Relaxed structures from a DFT study of C on S's site in free-standing monolayer 2H-MoS2

They can include metastable forms and reference structures, such as a clean host or a free molecule. Learned potentials proposed many of the starting structures, and made any amorphous part.

A slab (CMo36S71, charge -2), relaxed in HSE06:
108
Lattice="18.902 0 0 -9.451 16.3696 0 0 0 19" pbc="T T F"
S -0.001 1.819 7.831
S 3.152 1.818 8.029
S 15.749 1.817 8.027
S -1.575 4.55 8.027
S 1.576 4.549 8.028
S -7.875 15.459 8.028
S 7.875 15.459 8.029
S 6.303 1.814 8.06
S 9.451 1.814 8.073
S 12.599 1.814 8.061
S 7.878 4.543 8.071
S 11.025 4.543 8.071
S 14.172 4.55 8.055
S 4.732 4.55 8.055
S -3.147 7.279 8.06
S 0 7.278 8.056
S 3.148 7.28 8.06
S 6.299 7.278 8.071
S 9.451 7.275 8.075
S 12.604 7.278 8.071
S -4.721 10.006 8.072
S -1.573 10.006 8.072
S 1.573 10.006 8.072
S 4.722 10.006 8.072
S 7.872 10.004 8.071
S 11.03 10.004 8.071
S -6.295 12.732 8.06
S -3.147 12.732 8.073
S 0 12.732 8.076
S 3.147 12.732 8.072
S 6.296 12.732 8.06
S 9.451 12.725 8.055
S -4.724 15.459 8.056
S -1.574 15.457 8.073
S 1.574 15.457 8.073
S 4.724 15.459 8.056
Mo 0 0.107 9.536
Mo -1.485 2.676 9.533
Mo 1.482 2.675 9.536
Mo 3.141 0.005 9.584
Mo 6.296 -0.001 9.612
Mo 12.606 -0.002 9.612
Mo 15.76 0.005 9.584
Mo 4.726 2.734 9.594
Mo 7.873 2.722 9.616
Mo 11.03 2.723 9.616
Mo 14.178 2.733 9.594
Mo 0.001 5.447 9.584
Mo 3.156 5.453 9.594
Mo 6.3 5.456 9.612
Mo 9.451 5.453 9.619
Mo 12.603 5.455 9.612
Mo 15.748 5.453 9.594
Mo -4.719 8.184 9.616
Mo -1.571 8.181 9.612
Mo 1.572 8.181 9.612
Mo 4.719 8.184 9.616
Mo 7.874 8.186 9.619
Mo 11.029 8.186 9.619
Mo -6.297 10.919 9.616
Mo -3.148 10.914 9.62
Mo 0 10.913 9.622
Mo 3.148 10.914 9.62
Mo 6.298 10.919 9.616
Mo 9.451 10.914 9.612
Mo -4.727 13.646 9.612
Mo -1.575 13.641 9.622
Mo 1.575 13.641 9.622
Mo 4.727 13.646 9.612
Mo 7.881 13.638 9.594
Mo 11.021 13.638 9.594
Mo 0 16.367 9.62
C -0.001 1.819 10.581
S 3.091 1.832 11.122
S 15.812 1.831 11.122
S -1.556 4.489 11.121
S 1.557 4.489 11.122
S 4.713 4.539 11.146
S 14.191 4.539 11.146
S 0 7.248 11.15
S 9.451 12.747 11.146
S -7.917 15.505 11.122
S 7.917 15.505 11.122
S 6.281 1.819 11.157
S 9.451 1.817 11.165
S 12.622 1.819 11.157
S 7.871 4.543 11.163
S 11.032 4.543 11.163
S -3.14 7.258 11.157
S 3.141 7.258 11.157
S 6.295 7.273 11.162
S 9.451 7.275 11.165
S 12.608 7.272 11.163
S -4.724 10.004 11.164
S -1.574 9.996 11.165
S 1.574 9.997 11.165
S 4.724 10.004 11.164
S 7.875 10.01 11.163
S 11.027 10.01 11.163
S -6.311 12.749 11.157
S -3.156 12.736 11.165
S 0 12.732 11.169
S 3.156 12.736 11.165
S 6.311 12.749 11.157
S -4.749 15.474 11.15
S -1.582 15.462 11.165
S 1.582 15.462 11.165
S 4.749 15.473 11.15

A slab (CMo36S71, charge +2), relaxed in HSE06:
108
Lattice="18.902 0 0 -9.451 16.3696 0 0 0 19" pbc="T T F"
S 0 1.833 7.941
S 3.183 1.836 7.943
S 15.72 1.836 7.942
S -1.616 4.612 7.899
S 1.616 4.612 7.899
S -7.827 15.401 7.895
S 7.827 15.401 7.894
S 6.316 1.826 7.993
S 9.451 1.819 7.999
S 12.586 1.826 7.993
S 7.883 4.544 8.002
S 11.019 4.545 8.002
S 4.749 4.558 7.984
S 14.154 4.558 7.984
S -3.168 7.3 7.977
S 0 7.297 7.963
S 3.168 7.3 7.977
S 6.311 7.275 7.993
S 9.451 7.264 7.997
S 12.591 7.275 7.993
S -4.726 10.001 7.983
S -1.578 10.017 7.978
S 1.578 10.017 7.978
S 4.727 10.001 7.983
S 7.873 9.984 7.985
S 11.03 9.984 7.985
S -6.289 12.704 7.969
S -3.144 12.733 7.983
S 0 12.739 7.986
S 3.145 12.733 7.983
S 6.289 12.704 7.968
S 9.451 12.691 7.96
S -4.706 15.453 7.97
S -1.573 15.466 7.994
S 1.573 15.467 7.994
S 4.707 15.453 7.97
Mo -1.613 2.827 9.442
Mo 1.613 2.828 9.442
Mo 9.451 16.245 9.403
Mo 6.295 0.007 9.537
Mo 9.451 0.003 9.547
Mo 12.607 0.007 9.536
Mo 4.722 2.725 9.528
Mo 14.18 2.725 9.528
Mo 0 5.438 9.474
Mo 3.161 5.471 9.514
Mo 6.305 5.461 9.545
Mo 12.597 5.461 9.545
Mo 15.741 5.471 9.514
Mo -1.579 8.195 9.52
Mo 1.579 8.195 9.52
Mo 4.731 8.19 9.537
Mo 7.881 8.178 9.545
Mo 11.022 8.178 9.545
Mo 14.171 8.19 9.537
Mo -3.154 10.915 9.533
Mo 0 10.917 9.531
Mo 3.154 10.915 9.533
Mo 6.299 10.905 9.533
Mo 9.451 10.897 9.528
Mo 12.603 10.905 9.533
Mo -4.731 13.637 9.524
Mo -1.574 13.644 9.538
Mo 1.575 13.644 9.538
Mo 4.731 13.637 9.524
Mo 7.874 13.622 9.497
Mo 11.028 13.623 9.498
Mo -6.304 16.356 9.495
Mo 6.305 16.357 9.494
Mo 7.882 2.726 9.553
Mo 11.021 2.726 9.553
Mo 9.451 5.455 9.554
C 0.001 1.721 10.039
S 3.096 1.823 11.03
S 15.807 1.823 11.03
S -1.56 4.546 11.047
S 1.56 4.546 11.047
S 0 7.252 11.047
S -7.895 15.466 11.035
S 7.896 15.465 11.035
S 6.291 1.821 11.09
S 9.451 1.814 11.106
S 12.611 1.821 11.09
S 7.874 4.546 11.102
S 11.029 4.546 11.102
S 4.72 4.552 11.079
S 14.183 4.552 11.078
S -3.146 7.284 11.073
S 3.146 7.284 11.073
S 6.301 7.278 11.095
S 9.451 7.273 11.102
S 12.601 7.278 11.095
S -4.726 10.007 11.088
S -1.574 10.005 11.079
S 1.574 10.005 11.079
S 4.726 10.007 11.088
S 7.876 10.001 11.087
S 11.027 10.001 11.087
S -6.311 12.732 11.072
S -3.156 12.735 11.082
S 0 12.731 11.087
S 3.156 12.735 11.082
S 6.311 12.732 11.072
S 9.451 12.723 11.057
S -4.746 15.46 11.068
S -1.583 15.461 11.089
S 1.583 15.461 11.089
S 4.747 15.461 11.067

A slab (CMo36S71, charge +1, net moment 1 μB), relaxed in HSE06:
108
Lattice="18.902 0 0 -9.451 16.3696 0 0 0 19" pbc="T T F"
S 0 1.824 7.9
S 3.189 1.822 7.94
S 15.712 1.822 7.938
S -1.601 4.599 7.917
S 1.601 4.606 7.911
S -7.841 15.417 7.921
S 7.834 15.412 7.914
S 6.318 1.822 7.989
S 9.451 1.82 8
S 12.584 1.821 7.989
S 7.883 4.547 8
S 11.022 4.547 8.001
S 4.743 4.556 7.981
S 14.163 4.554 7.984
S -3.162 7.295 7.981
S 0 7.299 7.967
S 3.163 7.297 7.979
S 6.308 7.276 7.995
S 9.453 7.27 8.001
S 12.596 7.275 7.997
S -4.726 10.003 7.993
S -1.578 10.014 7.987
S 1.576 10.014 7.985
S 4.727 10.003 7.991
S 7.875 9.992 7.993
S 11.029 9.992 7.994
S -6.291 12.712 7.98
S -3.146 12.73 7.99
S -0.001 12.736 7.992
S 3.144 12.73 7.988
S 6.289 12.71 7.978
S 9.451 12.707 7.973
S 4.704 15.45 7.972
S -4.706 15.45 7.974
S -1.571 15.462 7.995
S 1.569 15.462 7.994
Mo -1.604 2.778 9.437
Mo 1.603 2.789 9.436
Mo 9.441 16.303 9.427
Mo 6.299 0.004 9.536
Mo 9.45 0.001 9.547
Mo 12.601 0.003 9.535
Mo 4.727 2.725 9.521
Mo 7.878 2.728 9.549
Mo 11.024 2.727 9.549
Mo 14.175 2.721 9.522
Mo -3.149 5.468 9.515
Mo 0.004 5.452 9.485
Mo 3.154 5.469 9.512
Mo 6.303 5.458 9.542
Mo 12.601 5.457 9.544
Mo -4.728 8.187 9.543
Mo -1.578 8.19 9.527
Mo 1.578 8.191 9.526
Mo 4.729 8.187 9.54
Mo 7.878 8.182 9.548
Mo 11.026 8.182 9.549
Mo -6.3 10.909 9.541
Mo -3.152 10.914 9.541
Mo 0 10.915 9.538
Mo 3.151 10.914 9.539
Mo 6.3 10.908 9.539
Mo 9.451 10.906 9.536
Mo -7.873 13.633 9.51
Mo -4.728 13.639 9.532
Mo -1.576 13.643 9.542
Mo 1.574 13.642 9.541
Mo 4.725 13.637 9.529
Mo 7.871 13.631 9.508
Mo -6.297 16.36 9.5
Mo 6.301 16.358 9.496
Mo 9.452 5.455 9.552
C 0.017 1.767 10.148
S 3.105 1.822 11.033
S 15.798 1.817 11.031
S -1.554 4.528 11.038
S 1.559 4.533 11.042
S -7.895 15.481 11.039
S 7.889 15.476 11.041
S 6.29 1.821 11.087
S 9.451 1.817 11.099
S 12.611 1.818 11.087
S 4.715 4.547 11.074
S 7.873 4.546 11.098
S 11.03 4.546 11.099
S 14.19 4.544 11.075
S -3.144 7.275 11.079
S 0.001 7.258 11.057
S 3.146 7.275 11.076
S 6.299 7.275 11.094
S 9.452 7.274 11.1
S 12.604 7.274 11.096
S -4.725 10.005 11.092
S -1.574 10.001 11.085
S 1.574 10.001 11.084
S 4.725 10.005 11.09
S 7.876 10.004 11.091
S 11.026 10.004 11.092
S -6.308 12.737 11.079
S -3.155 12.735 11.088
S 0 12.732 11.09
S 3.154 12.734 11.086
S 6.306 12.736 11.077
S 9.45 12.735 11.067
S -4.739 15.464 11.072
S -1.581 15.462 11.091
S 1.58 15.461 11.09
S 4.74 15.463 11.068

A slab (CMo36S71), relaxed in HSE06:
108
Lattice="18.902 0 0 -9.451 16.3696 0 0 0 19" pbc="T T F"
S 0 1.819 7.871
S 3.193 1.809 7.962
S 6.317 1.817 8.015
S 9.451 1.819 8.029
S 12.585 1.817 8.015
S 15.71 1.809 7.962
S 7.879 4.549 8.03
S 11.023 4.549 8.03
S -1.587 4.589 7.962
S 1.588 4.589 7.962
S 4.734 4.552 8.012
S 14.169 4.552 8.012
S -3.157 7.291 8.015
S 0 7.3 8.003
S 3.157 7.291 8.015
S 6.304 7.277 8.03
S 9.451 7.275 8.035
S 12.598 7.277 8.03
S -4.726 10.003 8.029
S -1.576 10.011 8.023
S 1.576 10.011 8.023
S 4.726 10.003 8.029
S 7.876 10 8.03
S 11.026 10 8.03
S -6.29 12.718 8.015
S -3.144 12.727 8.024
S 0 12.732 8.027
S 3.144 12.727 8.024
S 6.291 12.718 8.015
S 9.451 12.723 8.012
S -7.846 15.429 7.962
S -4.704 15.448 8.003
S 4.704 15.448 8.003
S 7.846 15.429 7.962
S -1.568 15.457 8.024
S 1.568 15.457 8.023
Mo 1.582 2.732 9.461
Mo 4.726 2.72 9.544
Mo 14.177 2.72 9.544
Mo 17.32 2.732 9.462
Mo -3.143 5.461 9.544
Mo 0 5.462 9.525
Mo 3.143 5.461 9.544
Mo -7.868 13.646 9.545
Mo 7.869 13.646 9.545
Mo -6.296 16.367 9.525
Mo 6.296 16.367 9.525
Mo 9.451 16.362 9.461
Mo 6.304 -0.001 9.563
Mo 9.451 -0.001 9.575
Mo 12.598 -0.001 9.563
Mo 7.876 2.728 9.575
Mo 11.026 2.728 9.575
Mo 6.299 5.455 9.572
Mo 9.451 5.456 9.581
Mo 12.603 5.456 9.572
Mo -4.725 8.185 9.575
Mo -1.576 8.188 9.563
Mo 1.576 8.188 9.563
Mo 4.725 8.185 9.575
Mo 7.876 8.185 9.581
Mo 11.027 8.185 9.581
Mo -6.3 10.913 9.575
Mo -3.15 10.913 9.575
Mo 0 10.914 9.574
Mo 3.15 10.913 9.575
Mo 6.301 10.913 9.575
Mo 9.451 10.915 9.572
Mo -4.723 13.639 9.563
Mo -1.574 13.641 9.574
Mo 1.575 13.641 9.574
Mo 4.723 13.639 9.563
C 0 1.819 10.286
S 3.108 1.815 11.063
S 6.288 1.817 11.111
S 9.451 1.818 11.124
S 12.614 1.817 11.111
S 15.794 1.815 11.063
S -1.551 4.512 11.063
S 1.551 4.512 11.063
S 4.708 4.537 11.101
S 7.87 4.545 11.125
S 11.032 4.545 11.125
S 14.194 4.537 11.101
S -3.142 7.265 11.111
S 0 7.261 11.098
S 3.142 7.265 11.111
S 6.297 7.271 11.125
S 9.451 7.275 11.129
S 12.606 7.271 11.125
S -4.725 10.004 11.124
S -1.574 10 11.12
S 1.574 9.999 11.12
S 4.725 10.004 11.124
S 7.877 10.009 11.125
S 11.025 10.009 11.125
S -6.305 12.744 11.111
S -3.153 12.735 11.12
S 0 12.732 11.123
S 3.153 12.735 11.12
S 6.305 12.744 11.111
S 9.451 12.752 11.101
S -7.894 15.498 11.063
S -4.738 15.467 11.098
S -1.579 15.461 11.12
S 1.579 15.461 11.12
S 4.738 15.467 11.098
S 7.894 15.499 11.063

A slab (CMo36S71, charge -1, net moment 1 μB), relaxed in HSE06:
108
Lattice="18.902 0 0 -9.451 16.3696 0 0 0 19" pbc="T T F"
S 0 1.819 7.848
S 3.17 1.81 7.991
S 6.308 1.816 8.04
S 12.595 1.816 8.041
S 15.733 1.81 7.992
S 4.73 4.549 8.034
S 14.173 4.549 8.034
S -1.577 4.568 7.991
S 1.578 4.568 7.991
S -3.152 7.283 8.041
S 0 7.292 8.028
S 3.152 7.283 8.04
S -6.295 12.727 8.04
S 6.295 12.727 8.04
S 9.451 12.727 8.034
S -7.859 15.447 7.991
S 7.859 15.447 7.991
S -4.711 15.452 8.028
S 4.711 15.452 8.028
S 9.451 1.818 8.055
S 7.878 4.546 8.054
S 11.025 4.546 8.055
S 6.301 7.277 8.054
S 9.451 7.275 8.06
S 12.601 7.277 8.055
S -4.724 10.004 8.055
S -1.575 10.009 8.051
S 1.575 10.009 8.051
S 4.725 10.004 8.055
S 7.875 10.002 8.054
S 11.028 10.002 8.055
S -3.145 12.729 8.051
S 0 12.732 8.055
S 3.146 12.729 8.051
S -1.57 15.457 8.051
S 1.571 15.457 8.051
Mo 0 0.054 9.491
Mo -1.528 2.701 9.491
Mo 1.529 2.701 9.491
Mo 3.149 0 9.55
Mo 6.299 -0.001 9.588
Mo 9.451 -0.001 9.601
Mo 12.603 -0.001 9.589
Mo 15.753 0 9.551
Mo 4.717 2.725 9.568
Mo 7.873 2.726 9.599
Mo 11.03 2.726 9.599
Mo 14.186 2.724 9.569
Mo -3.142 5.45 9.569
Mo 0 5.455 9.551
Mo 3.143 5.451 9.568
Mo 6.297 5.454 9.595
Mo 9.451 5.454 9.605
Mo 12.606 5.454 9.596
Mo -4.721 8.183 9.599
Mo -1.573 8.184 9.589
Mo 1.574 8.184 9.589
Mo 4.722 8.183 9.599
Mo 7.874 8.186 9.605
Mo 11.028 8.186 9.605
Mo -6.3 10.917 9.599
Mo -3.149 10.913 9.601
Mo 0 10.913 9.601
Mo 3.149 10.914 9.601
Mo 6.3 10.917 9.599
Mo 9.451 10.917 9.595
Mo -4.725 13.643 9.588
Mo -1.575 13.641 9.601
Mo 1.575 13.641 9.601
Mo 4.725 13.643 9.589
Mo -7.877 13.651 9.568
Mo 7.877 13.65 9.569
C 0 1.819 10.502
S 3.09 1.82 11.088
S 6.279 1.818 11.134
S 9.451 1.818 11.147
S 12.623 1.818 11.134
S 15.813 1.82 11.089
S -1.546 4.493 11.089
S 1.547 4.493 11.088
S 4.704 4.534 11.124
S 7.869 4.543 11.147
S 11.034 4.544 11.147
S 14.198 4.535 11.124
S -3.139 7.257 11.134
S 0 7.253 11.124
S 3.139 7.257 11.134
S 6.294 7.27 11.147
S 12.608 7.271 11.147
S -4.725 10.004 11.147
S -1.574 9.997 11.145
S 1.575 9.997 11.145
S 4.725 10.004 11.147
S 7.877 10.012 11.147
S 11.026 10.012 11.147
S -3.156 12.736 11.145
S 0 12.732 11.149
S 3.156 12.736 11.145
S -6.311 12.751 11.134
S 6.311 12.751 11.134
S 9.451 12.756 11.124
S -7.908 15.512 11.088
S -4.745 15.471 11.123
S -1.581 15.463 11.145
S 1.582 15.463 11.145
S 4.745 15.471 11.124
S 7.908 15.512 11.089
S 9.451 7.275 11.152

A slab (CMo36S71, charge +2), relaxed in r2SCAN+rVV10:
108
Lattice="19.0338 0 0 -9.5169 16.4837 0 0 0 19" pbc="T T F"
S 0.001 1.831 7.859
S 3.208 1.821 7.959
S 6.36 1.835 8.014
S 9.521 1.831 8.027
S 12.673 1.83 8.011
S 15.823 1.828 7.952
S -1.602 4.615 7.952
S 1.596 4.623 7.956
S 4.769 4.58 8.009
S 7.932 4.578 8.03
S 11.102 4.583 8.027
S 14.271 4.581 8.006
S -3.179 7.341 8.011
S 0.001 7.346 7.997
S 3.175 7.337 8.013
S 6.348 7.331 8.029
S 9.522 7.323 8.033
S 12.685 7.325 8.026
S -4.756 10.07 8.026
S -1.59 10.077 8.021
S 1.587 10.082 8.022
S 4.762 10.071 8.027
S 7.928 10.068 8.029
S 11.104 10.072 8.029
S -6.339 12.806 8.013
S -3.167 12.819 8.023
S 0.003 12.819 8.025
S 3.165 12.815 8.022
S 6.337 12.812 8.012
S 9.521 12.811 8.007
S -7.904 15.543 7.958
S 7.897 15.538 7.955
S -4.735 15.555 8.002
S -1.582 15.565 8.023
S 1.581 15.57 8.021
S 4.742 15.557 7.996
Mo 15.859 0.008 9.527
Mo 4.748 2.734 9.55
Mo 14.275 2.738 9.546
Mo 1.59 2.761 9.463
Mo 17.44 2.752 9.464
Mo -3.164 5.5 9.546
Mo -0.009 5.493 9.528
Mo 3.172 5.492 9.548
Mo 7.933 13.738 9.547
Mo -7.925 13.751 9.548
Mo -6.333 16.477 9.53
Mo 9.507 16.473 9.463
Mo 6.346 0.01 9.569
Mo 7.939 2.742 9.581
Mo 11.106 2.754 9.579
Mo 6.342 5.503 9.578
Mo 9.511 5.489 9.586
Mo 12.697 5.49 9.576
Mo -1.58 8.238 9.567
Mo 4.75 8.237 9.58
Mo 7.94 8.237 9.586
Mo 11.105 8.25 9.586
Mo 14.271 8.236 9.579
Mo 1.584 8.25 9.568
Mo -6.336 10.985 9.58
Mo -3.172 10.997 9.58
Mo -0.008 10.984 9.578
Mo 3.181 10.984 9.58
Mo 6.345 10.999 9.579
Mo 9.509 10.987 9.576
Mo -4.766 13.73 9.568
Mo -1.577 13.731 9.579
Mo 1.586 13.746 9.578
Mo 4.751 13.734 9.567
Mo -0.006 16.48 9.58
Mo 3.18 16.48 9.566
C 0.003 1.829 10.284
S 3.121 1.827 11.074
S 6.33 1.834 11.124
S 9.523 1.829 11.135
S 12.705 1.829 11.122
S 15.907 1.833 11.077
S -1.565 4.538 11.077
S 1.556 4.544 11.073
S 4.743 4.566 11.112
S 7.923 4.575 11.135
S 11.112 4.579 11.136
S 14.297 4.566 11.111
S -3.163 7.314 11.122
S 0 7.305 11.11
S 3.159 7.312 11.121
S 6.34 7.326 11.135
S 9.522 7.324 11.141
S 12.693 7.319 11.136
S -4.754 10.07 11.134
S -1.588 10.064 11.13
S 1.584 10.071 11.129
S 4.761 10.072 11.134
S 7.929 10.078 11.134
S 11.103 10.082 11.134
S -6.354 12.832 11.122
S -3.176 12.826 11.13
S 0.004 12.818 11.134
S 3.174 12.824 11.129
S 6.351 12.839 11.12
S 9.52 12.84 11.11
S -7.953 15.614 11.073
S -4.769 15.573 11.11
S -1.592 15.568 11.131
S 1.594 15.574 11.13
S 4.777 15.578 11.109
S 7.946 15.611 11.072

A slab (CMo36S71, charge +2), relaxed in rev-vdW-DF2:
108
Lattice="19.0201 0 0 -9.5101 16.4719 0 0 0 19" pbc="T T F"
S 0 1.83 7.845
S -1.603 4.618 7.936
S 1.602 4.618 7.936
S -7.89 15.533 7.948
S 7.89 15.533 7.947
S 3.195 1.826 7.955
S 6.355 1.833 8.003
S 9.51 1.827 8.008
S 12.666 1.833 8.003
S 15.825 1.827 7.955
S 4.767 4.576 7.993
S 7.926 4.575 8.012
S 11.094 4.575 8.011
S 14.253 4.576 7.994
S -3.176 7.337 7.995
S 0 7.341 7.978
S 3.176 7.337 7.995
S 6.348 7.324 8.007
S 9.51 7.314 8.011
S 12.672 7.324 8.007
S -4.757 10.063 8.003
S -1.59 10.077 7.997
S 1.59 10.077 7.997
S 4.757 10.063 8.003
S 7.921 10.061 8.006
S 11.099 10.061 8.006
S -6.335 12.8 7.994
S -3.162 12.811 8.002
S 0 12.811 8.002
S 3.162 12.811 8.002
S 6.335 12.8 7.994
S 9.51 12.797 7.989
S -4.734 15.543 7.985
S 4.734 15.543 7.985
S -1.583 15.559 8.005
S 1.583 15.559 8.005
Mo -1.578 2.769 9.473
Mo 1.578 2.769 9.473
Mo -3.169 5.49 9.546
Mo 0 5.486 9.521
Mo 3.169 5.49 9.545
Mo -7.924 13.733 9.547
Mo 7.924 13.732 9.547
Mo -6.328 16.465 9.538
Mo 6.329 16.465 9.537
Mo 9.509 16.458 9.476
Mo 6.338 0.004 9.57
Mo 9.51 -0.002 9.579
Mo 12.682 0.004 9.57
Mo 4.743 2.734 9.554
Mo 7.932 2.743 9.581
Mo 11.088 2.743 9.581
Mo 14.277 2.734 9.554
Mo 6.338 5.495 9.575
Mo 9.51 5.487 9.584
Mo 12.682 5.495 9.575
Mo -4.755 8.235 9.574
Mo -1.583 8.244 9.561
Mo 1.582 8.244 9.561
Mo 4.755 8.235 9.574
Mo 7.931 8.235 9.581
Mo 11.09 8.235 9.581
Mo -6.337 10.982 9.574
Mo -3.174 10.983 9.573
Mo 0 10.98 9.571
Mo 3.174 10.983 9.573
Mo 6.337 10.983 9.574
Mo 9.51 10.977 9.571
Mo -4.756 13.722 9.566
Mo -1.58 13.728 9.575
Mo 1.58 13.728 9.575
Mo 4.756 13.722 9.566
C 0 1.794 10.314
S 3.116 1.829 11.091
S 6.33 1.832 11.139
S 12.69 1.832 11.138
S 15.904 1.829 11.091
S -1.563 4.551 11.091
S 1.563 4.551 11.091
S 4.74 4.568 11.128
S 14.28 4.568 11.127
S -3.159 7.316 11.129
S 0 7.3 11.117
S 3.159 7.315 11.129
S 6.34 7.321 11.149
S 12.68 7.321 11.149
S -4.755 10.064 11.146
S -1.586 10.065 11.14
S 1.586 10.065 11.14
S 4.755 10.064 11.146
S 7.923 10.071 11.147
S 11.097 10.071 11.146
S -6.35 12.822 11.135
S -3.169 12.815 11.142
S 0 12.806 11.147
S 3.17 12.815 11.142
S 6.349 12.822 11.135
S 9.51 12.821 11.125
S -7.937 15.59 11.097
S -4.764 15.555 11.131
S -1.591 15.558 11.145
S 1.591 15.558 11.145
S 4.764 15.556 11.13
S 7.937 15.59 11.097
S 9.51 1.824 11.155
S 7.917 4.575 11.151
S 11.103 4.575 11.151
S 9.51 7.317 11.155

A slab (CMo36S71, charge +1, net moment 1 μB), relaxed in rev-vdW-DF2:
108
Lattice="19.0201 0 0 -9.5101 16.4719 0 0 0 19" pbc="T T F"
S 0 1.829 7.842
S 1.596 4.615 7.95
S 3.2 1.822 7.959
S 6.354 1.831 8.006
S 9.51 1.829 8.015
S 12.666 1.83 8.007
S 15.821 1.822 7.96
S -1.596 4.614 7.951
S 4.763 4.577 7.999
S 7.927 4.576 8.017
S 11.094 4.576 8.017
S 14.257 4.577 8
S -3.175 7.335 8.003
S 0 7.343 7.988
S 3.176 7.336 8.002
S 6.345 7.323 8.015
S 9.51 7.318 8.019
S 12.675 7.323 8.015
S -4.756 10.064 8.014
S -1.588 10.075 8.008
S 1.588 10.075 8.008
S 4.756 10.064 8.013
S 7.923 10.062 8.015
S 11.097 10.063 8.015
S -6.334 12.8 8.004
S -3.163 12.809 8.01
S 0 12.811 8.012
S 3.163 12.809 8.01
S 6.333 12.8 8.004
S 9.51 12.801 7.998
S -7.894 15.534 7.958
S -4.734 15.544 7.991
S 4.734 15.544 7.991
S 7.893 15.533 7.956
S -1.581 15.556 8.012
S 1.58 15.556 8.012
Mo -0.002 0 9.482
Mo -1.575 2.752 9.479
Mo 1.576 2.754 9.478
Mo 0.001 5.493 9.533
Mo -6.33 16.466 9.541
Mo 6.331 16.466 9.541
Mo 6.34 0.001 9.574
Mo 9.51 -0.001 9.584
Mo 12.679 0.001 9.574
Mo 4.748 2.736 9.557
Mo 7.928 2.745 9.585
Mo 11.093 2.744 9.585
Mo 14.272 2.735 9.557
Mo -3.164 5.491 9.553
Mo 3.165 5.491 9.552
Mo 6.338 5.492 9.58
Mo 9.51 5.489 9.589
Mo 12.683 5.491 9.58
Mo -4.755 8.235 9.582
Mo -1.584 8.241 9.57
Mo 1.584 8.241 9.57
Mo 4.755 8.235 9.581
Mo 7.927 8.236 9.587
Mo 11.093 8.236 9.588
Mo -6.339 10.982 9.582
Mo -3.172 10.982 9.582
Mo 0 10.981 9.58
Mo 3.172 10.982 9.581
Mo 6.339 10.982 9.582
Mo 9.51 10.981 9.579
Mo -7.923 13.733 9.555
Mo -4.754 13.724 9.573
Mo -1.582 13.727 9.582
Mo 1.582 13.727 9.582
Mo 4.753 13.723 9.572
Mo 7.922 13.733 9.554
C 0.004 1.813 10.34
S 3.121 1.827 11.095
S 6.328 1.831 11.142
S 12.692 1.83 11.142
S 15.899 1.827 11.095
S -1.561 4.545 11.095
S 1.561 4.546 11.095
S 4.739 4.566 11.131
S 14.282 4.566 11.132
S -3.16 7.313 11.138
S 0 7.306 11.127
S 3.16 7.313 11.137
S -1.585 10.064 11.148
S 1.585 10.064 11.148
S -6.347 12.823 11.141
S -3.171 12.814 11.149
S 3.171 12.814 11.149
S 6.347 12.823 11.14
S 9.51 12.826 11.132
S -7.939 15.594 11.098
S -4.763 15.559 11.134
S -1.59 15.558 11.15
S 1.59 15.558 11.15
S 4.764 15.559 11.133
S 7.938 15.593 11.099
S 9.51 1.828 11.156
S 7.918 4.575 11.154
S 11.102 4.575 11.154
S 6.338 7.319 11.153
S 9.51 7.319 11.158
S 12.683 7.319 11.154
S -4.755 10.065 11.152
S 4.755 10.065 11.152
S 7.925 10.071 11.153
S 11.095 10.071 11.153
S 0 12.809 11.152

A slab (CMo36S71), relaxed in rev-vdW-DF2:
108
Lattice="19.0201 0 0 -9.5101 16.4719 0 0 0 19" pbc="T T F"
S 0 1.83 7.837
S 3.205 1.818 7.962
S 6.355 1.828 8.01
S 9.51 1.831 8.023
S 12.666 1.828 8.011
S 15.815 1.818 7.963
S -1.592 4.612 7.962
S 1.592 4.612 7.962
S 4.76 4.579 8.006
S 7.928 4.577 8.023
S 11.093 4.577 8.023
S 14.26 4.579 8.006
S -3.175 7.334 8.011
S 0 7.346 7.997
S 3.175 7.335 8.011
S 6.342 7.322 8.023
S 9.51 7.321 8.028
S 12.678 7.322 8.023
S -4.755 10.066 8.023
S -1.586 10.074 8.018
S 1.586 10.074 8.018
S 4.755 10.066 8.023
S 7.925 10.063 8.023
S 11.095 10.063 8.023
S -6.331 12.8 8.01
S -3.164 12.807 8.017
S 0 12.811 8.021
S 3.164 12.807 8.018
S 6.331 12.8 8.011
S 9.51 12.806 8.006
S -7.897 15.533 7.962
S -4.733 15.544 7.996
S 4.733 15.544 7.997
S 7.897 15.533 7.962
S -1.578 15.554 8.017
S 1.578 15.554 8.018
Mo 0 0.012 9.482
Mo -1.575 2.739 9.482
Mo 1.574 2.739 9.482
Mo 0 5.5 9.543
Mo -6.332 16.467 9.542
Mo 6.332 16.467 9.543
Mo 9.51 -0.001 9.589
Mo 4.752 2.737 9.559
Mo 7.924 2.745 9.589
Mo 11.096 2.745 9.589
Mo 14.268 2.737 9.56
Mo -3.161 5.492 9.56
Mo 3.161 5.492 9.559
Mo 6.337 5.489 9.586
Mo 9.51 5.49 9.594
Mo 12.683 5.489 9.586
Mo -4.754 8.236 9.589
Mo -1.585 8.24 9.578
Mo 1.585 8.24 9.578
Mo 4.754 8.236 9.589
Mo 7.925 8.236 9.594
Mo 11.096 8.236 9.594
Mo -6.34 10.982 9.589
Mo -3.17 10.982 9.589
Mo 0 10.982 9.588
Mo 3.17 10.982 9.589
Mo 6.34 10.982 9.589
Mo 9.51 10.985 9.586
Mo -7.919 13.733 9.559
Mo -4.752 13.725 9.578
Mo -1.584 13.726 9.588
Mo 1.584 13.726 9.588
Mo 4.752 13.725 9.578
Mo 7.919 13.733 9.559
Mo -3.167 16.47 9.578
Mo 3.167 16.47 9.578
C 0 1.83 10.353
S 3.126 1.825 11.097
S 6.327 1.828 11.145
S 12.693 1.828 11.146
S 15.895 1.825 11.098
S -1.558 4.54 11.098
S 1.558 4.54 11.097
S 4.737 4.565 11.135
S 14.283 4.565 11.136
S -3.161 7.31 11.146
S 0 7.31 11.135
S 3.162 7.31 11.145
S -6.345 12.824 11.145
S 6.345 12.824 11.145
S 9.51 12.833 11.136
S -7.943 15.598 11.097
S -4.764 15.562 11.135
S 4.764 15.562 11.136
S 7.943 15.598 11.097
S 9.51 1.83 11.158
S 7.919 4.574 11.158
S 11.101 4.574 11.159
S 6.336 7.317 11.158
S 9.51 7.321 11.163
S 12.684 7.317 11.159
S -4.755 10.066 11.158
S -1.584 10.063 11.155
S 1.584 10.063 11.155
S 4.755 10.066 11.158
S 7.927 10.072 11.158
S 11.094 10.072 11.158
S -3.173 12.814 11.155
S 0 12.811 11.157
S 3.172 12.814 11.155
S -1.588 15.558 11.155
S 1.588 15.558 11.155
